Relaxed point defects in Nb4O5 (P42/nmc)

Each is one defect in a periodic cell, named by the atoms that it adds and removes. Nearby atoms may have rearranged, and its site needn't be the most stable one. Unless it was free, the lattice is the bulk crystal's, which may come from another functional.

One interstitial Fe atom (FeNb32O40, net moment 2.1 μB), relaxed in r2SCAN with the lattice free:
73
Lattice="0.0027 0.0071 9.6766 6.7049 -6.6598 4.8353 6.7062 6.6638 -4.8315" pbc="T T T"
O 8.379 4.991 -3.603
Nb 6.398 4.996 -2.625
O 6.957 3.569 -1.201
O 6.943 6.424 -1.2
Nb 5.038 3.625 -0.206
Nb 1.634 0.324 0.175
Nb 8.436 0.328 0.181
Nb 8.407 3.034 0.207
O 8.4 -1.671 1.238
O 10.32 0.247 1.208
O 13.162 0.248 1.207
O 3.476 0.251 1.158
O 6.588 0.251 1.168
O 3.574 3.079 1.207
O 6.498 3.081 1.215
Nb 3.605 -1.668 2.199
Nb 6.459 -1.668 2.195
Nb 10.379 -1.664 2.208
Nb 6.404 4.984 2.2
Fe 5.023 0.436 2.32
Nb 9.805 1.681 2.644
Nb 2.899 1.725 2.655
Nb 7.152 1.728 2.671
O 3.126 -3.088 3.619
O 6.941 -3.085 3.619
O 9.822 -3.087 3.63
O 3.052 -0.199 3.63
O 7.031 -0.21 3.634
O 9.841 -0.236 3.635
O 6.995 3.6 3.648
O 6.938 6.419 3.622
O 11.737 1.656 3.661
O 5.07 1.686 3.777
Nb 5.037 -3.009 4.625
Nb 11.744 -0.313 4.62
Nb 5.039 3.645 4.643
Nb 5.039 -0.311 4.715
Nb 8.371 -3.625 5.032
Nb 1.661 0.306 5.077
Nb 8.416 0.303 5.074
Nb 8.411 3.038 5.084
O 3.616 -3.565 6.041
O 6.461 -3.557 6.039
O 1.678 -1.663 6.054
O 8.397 -1.663 6.053
O 3.579 0.236 6.064
O 6.497 0.237 6.067
O 10.325 0.231 6.054
O 13.16 0.234 6.056
O 3.598 3.096 6.053
O 6.483 3.099 6.054
Nb 10.377 -1.677 7.035
Nb 3.668 -1.668 7.052
Nb 6.408 -1.667 7.056
Nb 6.983 -4.978 7.471
Nb 3.042 1.672 7.48
Nb 7.033 1.674 7.482
Nb 9.776 1.67 7.471
O 5.039 1.675 8.438
O 11.743 1.667 8.443
O 3.133 -3.088 8.479
O 6.94 -3.087 8.483
O 9.786 -3.067 8.479
O 3.103 -0.236 8.456
O 6.973 -0.233 8.462
O 9.843 -0.242 8.456
Nb 5.036 -0.31 9.418
Nb 5.038 -3.003 9.461
Nb 11.742 -0.3 9.455
Nb 8.371 -3.627 9.923
O 3.615 -3.563 10.888
O 6.458 -3.562 10.891
Nb 7.002 -4.991 12.303
